Relaxed crystal structures

ScGa2Al (P4/mmm), relaxed in r2SCAN:
{"group": "P4/mmm", "cell": {"a": 4.085, "c": 4.023}, "sites": [["Sc", "1a", 0, 0, 0], ["Al", "1c", 0.5, 0.5, 0], ["Ga", "2e", 0, 0.5, 0.5]]}

Sc2GaAl5 (P4/mmm), relaxed in r2SCAN:
{"group": "P4/mmm", "cell": {"a": 4.078, "c": 8.154}, "sites": [["Sc", "1a", 0, 0, 0], ["Sc", "1b", 0, 0, 0.5], ["Ga", "1c", 0.5, 0.5, 0], ["Al", "1d", 0.5, 0.5, 0.5], ["Al", "4i", 0, 0.5, 0.2512]]}

ScZr2N3 (P-3m1), relaxed in PBEsol:
{"group": "P-3m1", "cell": {"a": 3.199, "c": 7.835}, "sites": [["Sc", "1a", 0, 0, 0], ["Zr", "2d", "1/3", "2/3", 0.3325], ["N", "1b", 0, 0, 0.5], ["N", "2d", "1/3", "2/3", 0.8353]]}

ScCu2Al (Fm-3m), relaxed in PBEsol:
{"group": "Fm-3m", "cell": {"a": 6.127}, "sites": [["Sc", "4a", 0, 0, 0], ["Al", "4b", 0.5, 0.5, 0.5], ["Cu", "8c", 0.25, 0.25, 0.25]]}

Sc2Al5Si (P4/mmm), relaxed in PBEsol:
{"group": "P4/mmm", "cell": {"a": 4.03, "c": 8.112}, "sites": [["Sc", "1a", 0, 0, 0], ["Sc", "1b", 0, 0, 0.5], ["Si", "1c", 0.5, 0.5, 0], ["Al", "1d", 0.5, 0.5, 0.5], ["Al", "4i", 0, 0.5, 0.2513]]}

ScCo2Si2 (I4/mmm), relaxed in PBEsol:
{"group": "I4/mmm", "cell": {"a": 3.727, "c": 9.535}, "sites": [["Sc", "2a", 0, 0, 0], ["Co", "4d", 0, 0.5, 0.25], ["Si", "4e", 0, 0, 0.376]]}

Sc3Hf2TaB12 (P6/mmm), relaxed in r2SCAN:
{"group": "P6/mmm", "cell": {"a": 5.399, "c": 6.966}, "sites": [["Sc", "1a", 0, 0, 0], ["Sc", "2c", "1/3", "2/3", 0], ["Ta", "1b", 0, 0, 0.5], ["Hf", "2d", "1/3", "2/3", 0.5], ["B", "12n", 0.3318, 0, 0.2535]]}

Sc2RhIr (P4/mmm), relaxed in PBEsol:
{"group": "P4/mmm", "cell": {"a": 4.511, "c": 3.182}, "sites": [["Rh", "1a", 0, 0, 0], ["Ir", "1c", 0.5, 0.5, 0], ["Sc", "2e", 0, 0.5, 0.5]]}

Sc2CoRh (P4/mmm), relaxed in r2SCAN:
{"group": "P4/mmm", "cell": {"a": 4.514, "c": 3.165}, "sites": [["Rh", "1a", 0, 0, 0], ["Co", "1c", 0.5, 0.5, 0], ["Sc", "2e", 0, 0.5, 0.5]]}

Sc4Rh3Ir (Im-3m), relaxed in r2SCAN:
{"group": "Im-3m", "cell": {"a": 6.421}, "sites": [["Ir", "2a", 0, 0, 0], ["Rh", "6b", 0, 0.5, 0.5], ["Sc", "8c", 0.25, 0.25, 0.25]]}

Sc4Rh3Ir (I4/mmm), relaxed in r2SCAN:
{"group": "I4/mmm", "cell": {"a": 4.541, "c": 12.839}, "sites": [["Ir", "2a", 0, 0, 0], ["Rh", "2b", 0, 0, 0.5], ["Rh", "4e", 0, 0, 0.2503], ["Sc", "8g", 0, 0.5, 0.1248]]}

Sc4Rh3Ir (P4/mmm), relaxed in r2SCAN:
{"group": "P4/mmm", "cell": {"a": 4.541, "c": 6.419}, "sites": [["Ir", "1a", 0, 0, 0], ["Rh", "1b", 0, 0, 0.5], ["Rh", "1c", 0.5, 0.5, 0], ["Rh", "1d", 0.5, 0.5, 0.5], ["Sc", "4i", 0, 0.5, 0.2498]]}
